Relaxed structures: I4/mcm CoSn2(101) on P-31m CaSb2O6(10-12)

4 cells of CoSn2(101) on 2 of CaSb2O6(10-12), with [1-1-1] along [1-210]; the film is strained by +3.9% and +0.5% in the plane and −1.4% along its normal. The learned potential PET-MAD placed the film on the substrate, for up to three pairs of terminations. DFT then relaxed up to 6 Å on each side of the interface, with the rest of the substrate held and the rest of the film rigid, and the same atoms of each slab alone.

The interface (18 Ca, 24 Co, 108 O, 36 Sb and 48 Sn atoms), relaxed in r2SCAN+rVV10:
234
Lattice="5.2529 0 0 0 20.7531 0 0 0 46.08" pbc="T T F"
O 0.465 4.649 7.092
O 0.465 15.026 7.092
O 4.795 1.276 7.26
O 4.795 11.652 7.26
Sb 0.31 2.856 7.863
O 3.603 6.506 7.869
Sb 0.31 13.233 7.863
O 3.603 16.882 7.869
Ca 5.187 9.666 8.284
Ca 5.187 20.043 8.284
O 0.934 7.487 8.419
O 0.934 17.863 8.419
O 1.991 2.406 8.47
O 1.991 12.783 8.47
Sb 5.198 5.731 8.706
Sb 5.198 16.107 8.706
O 4.58 3.854 9.243
O 4.58 14.23 9.243
O 3.241 9.002 9.28
O 3.241 19.378 9.28
Sb 2.6 7.085 9.459
Sb 2.6 17.462 9.459
O 1.619 5.382 9.757
O 1.619 15.759 9.757
O 0.94 0.024 10.184
O 0.94 10.4 10.184
Ca 2.639 3.29 10.384
O 4.266 6.444 10.368
Ca 2.639 13.667 10.384
O 4.266 16.821 10.368
O 3.605 1.064 10.747
O 3.605 11.441 10.747
Sb 2.615 9.729 11.04
Sb 2.615 20.105 11.04
O 1.91 7.878 11.183
O 1.91 18.255 11.183
O 0.698 2.525 11.579
O 0.698 12.902 11.579
Sb 5.244 0.677 11.807
Sb 5.244 11.054 11.807
O 4.281 9.319 12.06
O 4.281 19.695 12.06
O 3.606 4.025 12.381
O 3.606 14.401 12.381
Ca 5.237 7.164 12.456
Ca 5.237 17.541 12.456
O 1.66 0.017 12.676
O 1.66 10.393 12.676
O 0.966 5.055 12.95
O 0.966 15.431 12.95
Sb 0 3.338 13.253
Sb 0 13.715 13.253
O 4.559 1.484 13.481
O 4.559 11.861 13.481
O 3.32 6.522 13.755
O 3.32 16.899 13.755
Sb 2.626 4.668 13.982
Sb 2.626 15.045 13.982
O 1.66 2.952 14.286
O 1.66 13.328 14.286
O 0.966 7.99 14.559
O 0.966 18.366 14.559
Ca 2.626 0.809 14.711
Ca 2.626 11.186 14.711
O 4.287 4.005 14.864
O 4.287 14.382 14.864
O 3.593 9.044 15.137
O 3.593 19.42 15.137
Sb 2.626 7.327 15.441
Sb 2.626 17.704 15.441
O 1.933 5.473 15.668
O 1.933 15.849 15.668
O 0.694 0.135 15.942
O 0.694 10.511 15.942
Sb 0 8.657 16.17
Sb 0 19.033 16.17
O 4.287 6.94 16.473
O 4.287 17.317 16.473
O 3.593 1.602 16.747
O 3.593 11.978 16.747
Ca 0 4.798 16.899
Ca 0 15.175 16.899
O 1.66 7.994 17.051
O 1.66 18.371 17.051
O 0.966 2.656 17.325
O 0.966 13.032 17.325
Sb 0 0.939 17.628
Sb 0 11.316 17.628
O 4.559 9.462 17.856
O 4.559 19.838 17.856
O 3.32 4.123 18.129
O 3.32 14.5 18.129
Sb 2.626 2.269 18.357
Sb 2.626 12.646 18.357
O 1.66 0.552 18.66
O 1.66 10.929 18.66
O 0.966 5.591 18.934
O 0.966 15.967 18.934
Ca 2.626 8.787 19.086
Ca 2.626 19.163 19.086
O 4.287 1.606 19.238
O 4.287 11.983 19.238
O 3.593 6.645 19.512
O 3.593 17.021 19.512
Sb 2.626 4.928 19.815
Sb 2.626 15.305 19.815
O 1.933 3.074 20.043
O 1.933 13.45 20.043
O 0.694 8.112 20.317
O 0.694 18.489 20.317
Sb 0 6.258 20.544
Sb 0 16.634 20.544
O 4.287 4.541 20.848
O 4.287 14.918 20.848
O 3.583 9.584 21.084
O 3.613 19.975 21.124
Ca 0.055 2.421 21.31
Ca 0.002 12.831 21.328
O 1.662 5.593 21.427
O 1.657 15.97 21.42
O 0.99 0.282 21.715
O 0.921 10.649 21.685
Sb 5.237 8.922 21.964
Sb 0.021 19.289 22.003
O 4.568 7.049 22.23
O 4.58 17.441 22.244
O 3.359 1.788 22.506
O 3.285 12.109 22.495
Sb 2.603 10.264 22.679
Sb 2.659 20.66 22.725
O 1.657 8.521 22.942
O 1.66 18.962 23.083
O 1.135 3.334 23.42
Ca 2.632 6.379 23.388
O 0.981 13.662 23.388
O 4.226 9.494 23.57
Ca 2.495 16.691 23.581
O 4.325 20.012 23.591
O 3.605 14.591 24.02
O 3.757 4.364 24.113
Sb 2.789 2.584 24.243
Sb 2.616 12.889 24.248
O 2.075 0.712 24.45
O 1.918 11.013 24.366
O 1.02 5.718 24.957
O 4.479 2.121 25.141
Sb 0.177 3.914 25.098
O 4.301 12.35 25.139
Sb 5.247 14.149 25.088
O 0.598 16.063 25.093
Ca 0.049 10.244 25.407
O 3.364 17.598 25.367
Ca 0.149 0.006 25.469
O 1.463 8.549 25.813
O 1.823 3.099 25.906
O 1.614 13.36 25.881
Sb 4.763 17.087 26.464
Sb 1.131 6.904 26.61
O 0.439 18.862 26.618
O 4.432 6.963 26.737
O 4.386 14.595 26.779
O 4.927 4.118 26.986
Sn 3.294 0.767 28.315
Sn 1.464 3.488 28.305
Sn 4.178 5.593 28.274
Sn 0.727 11.024 28.446
Sn 2.094 16.143 28.45
Sn 4.501 13.824 28.698
Sn 0.634 19.156 28.713
Co 0.685 1.024 28.845
Co 1.782 6.056 28.771
Sn 3.123 8.723 28.927
Co 3.322 11.332 28.883
Co 4.665 16.641 28.857
Sn 3.26 18.409 30.149
Sn 0.448 7.892 30.207
Sn 1.938 13.137 30.185
Sn 4.484 2.719 30.255
Co 0.292 5.129 30.607
Co 3.232 15.371 30.687
Co 4.477 20.644 30.695
Co 1.782 10.21 30.752
Sn 1.845 0.565 31.019
Sn 2.968 5.691 31.051
Sn 4.438 10.906 31.078
Sn 0.539 16.097 31.064
Sn 1.702 3.263 32.303
Sn 3.021 8.444 32.31
Sn 4.403 13.632 32.326
Sn 0.459 18.838 32.308
Co 4.324 3.943 32.639
Co 1.749 14.324 32.629
Co 3.049 19.511 32.621
Co 0.391 9.134 32.681
Sn 0.351 6.387 32.944
Sn 3.045 16.791 32.935
Sn 4.333 1.201 32.973
Sn 1.709 11.596 32.975
Sn 1.653 0.416 34.366
Sn 2.966 5.604 34.366
Sn 4.279 10.793 34.366
Sn 0.34 15.981 34.366
Co 2.985 2.857 34.661
Co 4.298 8.045 34.661
Co 0.358 13.234 34.661
Co 1.672 18.422 34.661
Sn 0.325 3.543 35.064
Sn 1.639 8.731 35.064
Sn 2.952 13.919 35.064
Sn 4.265 19.108 35.064
Sn 4.203 1.089 36.304
Sn 0.263 6.277 36.304
Sn 1.576 11.466 36.304
Sn 2.889 16.654 36.304
Co 1.603 1.752 36.63
Co 2.916 6.941 36.63
Co 4.229 12.129 36.63
Co 0.289 17.317 36.63
Sn 2.892 4.049 37.102
Sn 4.205 9.237 37.102
Sn 0.265 14.426 37.102
Sn 1.578 19.614 37.102
Co 0.14 0.648 38.475
Co 1.454 5.837 38.475
Co 2.767 11.025 38.475
Co 4.08 16.213 38.475
Sn 0.359 3.282 38.551
Sn 1.672 8.47 38.551
Sn 2.985 13.658 38.551
Sn 4.298 18.846 38.551
Sn 2.773 0.883 39.028
Sn 4.086 6.072 39.028
Sn 0.146 11.26 39.028
Sn 1.46 16.448 39.028

The strained slab of I4/mcm CoSn2(101) alone (24 Co and 48 Sn atoms), relaxed in r2SCAN+rVV10:
72
Lattice="5.2529 0 0 0 20.7531 0 0 0 24" pbc="T T F"
Sn 3.385 0.683 6.624
Sn 4.699 5.871 6.624
Sn 0.759 11.059 6.624
Sn 2.072 16.248 6.625
Co 0.751 0.996 7.144
Sn 1.856 3.541 7.089
Co 2.065 6.184 7.144
Sn 3.17 8.729 7.089
Co 3.378 11.372 7.144
Sn 4.483 13.918 7.089
Co 4.691 16.561 7.144
Sn 0.543 19.106 7.089
Sn 4.559 2.761 8.51
Sn 0.62 7.949 8.51
Sn 1.933 13.137 8.51
Sn 3.246 18.326 8.51
Co 0.591 5.05 9.023
Co 1.904 10.238 9.023
Co 3.217 15.426 9.023
Co 4.53 20.615 9.023
Sn 1.908 0.537 9.326
Sn 3.222 5.726 9.326
Sn 4.535 10.914 9.326
Sn 0.595 16.102 9.326
Sn 1.837 3.269 10.61
Sn 3.15 8.458 10.61
Sn 4.463 13.646 10.61
Sn 0.523 18.834 10.61
Co 4.44 3.96 10.971
Co 0.501 9.148 10.971
Co 1.814 14.336 10.971
Co 3.127 19.524 10.97
Sn 4.43 1.223 11.273
Sn 0.491 6.412 11.273
Sn 1.804 11.6 11.273
Sn 3.117 16.788 11.273
Sn 1.752 0.422 12.681
Sn 3.065 5.611 12.681
Sn 4.378 10.799 12.681
Sn 0.439 15.987 12.681
Co 3.084 2.864 12.976
Co 4.397 8.052 12.976
Co 0.457 13.24 12.976
Co 1.77 18.428 12.976
Sn 0.424 3.549 13.379
Sn 1.737 8.738 13.379
Sn 3.05 13.926 13.379
Sn 4.364 19.114 13.379
Sn 4.301 1.096 14.619
Sn 0.362 6.284 14.619
Sn 1.675 11.472 14.619
Sn 2.988 16.661 14.619
Co 1.701 1.759 14.945
Co 3.014 6.947 14.945
Co 4.328 12.136 14.945
Co 0.388 17.324 14.945
Sn 2.99 4.056 15.417
Sn 4.304 9.244 15.417
Sn 0.364 14.432 15.417
Sn 1.677 19.621 15.417
Co 0.239 0.655 16.79
Co 1.552 5.843 16.79
Co 2.866 11.031 16.79
Co 4.179 16.22 16.79
Sn 0.458 3.288 16.866
Sn 1.771 8.476 16.866
Sn 3.084 13.665 16.866
Sn 4.397 18.853 16.866
Sn 2.872 0.89 17.343
Sn 4.185 6.078 17.343
Sn 0.245 11.267 17.343
Sn 1.558 16.455 17.343
